Relaxed structures: Fm-3m RbI(100) on Fm-3m KF(100)

1 cell of RbI(100) on 2 of KF(100), with [01-1] along [001]; the film is strained by +2.0% and +2.0% in the plane and −0.1% along its normal. The learned potential PET-MAD placed the film on the substrate, for up to three pairs of terminations. DFT then relaxed up to 6 Å on each side of the interface, with the rest of the substrate held and the rest of the film rigid, and the same atoms of each slab alone.

The interface (14 F, 5 I, 14 K and 5 Rb atoms), relaxed in r2SCAN+rVV10:
38
Lattice="3.7311 3.7311 0 -3.7311 3.7311 0 0 0 48" pbc="T T F"
K 0 0 7.152
K 0 3.731 7.152
F -1.866 5.595 7.174
F 1.865 5.595 7.174
F 0.004 0.005 9.785
K -1.856 1.873 9.798
F 0.004 3.736 9.785
K -1.856 5.604 9.798
K 0 0 12.442
F -1.866 1.866 12.442
F 1.866 1.866 12.442
K 0 3.731 12.442
F 0 0 15.08
K -1.866 1.866 15.08
K 1.866 1.866 15.08
F 0 3.731 15.08
K 0 0 17.718
F -1.866 1.866 17.718
F 1.866 1.866 17.718
K 0 3.731 17.718
K -1.869 1.869 20.299
F 0.005 0.012 20.386
K 1.868 1.88 20.437
F -0.006 3.737 20.388
F 1.857 5.59 22.766
K 0.013 0.018 23.076
K -0.014 3.736 23.082
F 1.873 1.894 23.335
I -1.811 2.003 26.189
Rb 1.914 1.989 26.199
I 1.912 2.01 29.836
Rb -1.82 2.009 29.866
I -1.819 2.013 33.496
Rb 1.913 2.013 33.496
I 1.907 2.014 37.15
Rb -1.808 2.022 37.157
I -1.819 2.014 40.819
Rb 1.914 2.015 40.787

The strained slab of Fm-3m RbI(100) alone (5 I and 5 Rb atoms), relaxed in r2SCAN+rVV10:
10
Lattice="3.7311 3.7311 0 -3.7311 3.7311 0 0 0 28" pbc="T T F"
I -1.813 2.024 6.67
Rb 1.919 2.015 6.719
Rb -1.811 2.011 10.349
I 1.918 2.02 10.355
I -1.818 2.016 14.008
Rb 1.913 2.016 14.008
Rb -1.807 2.025 17.668
I 1.907 2.017 17.661
I -1.818 2.017 21.33
Rb 1.915 2.018 21.298
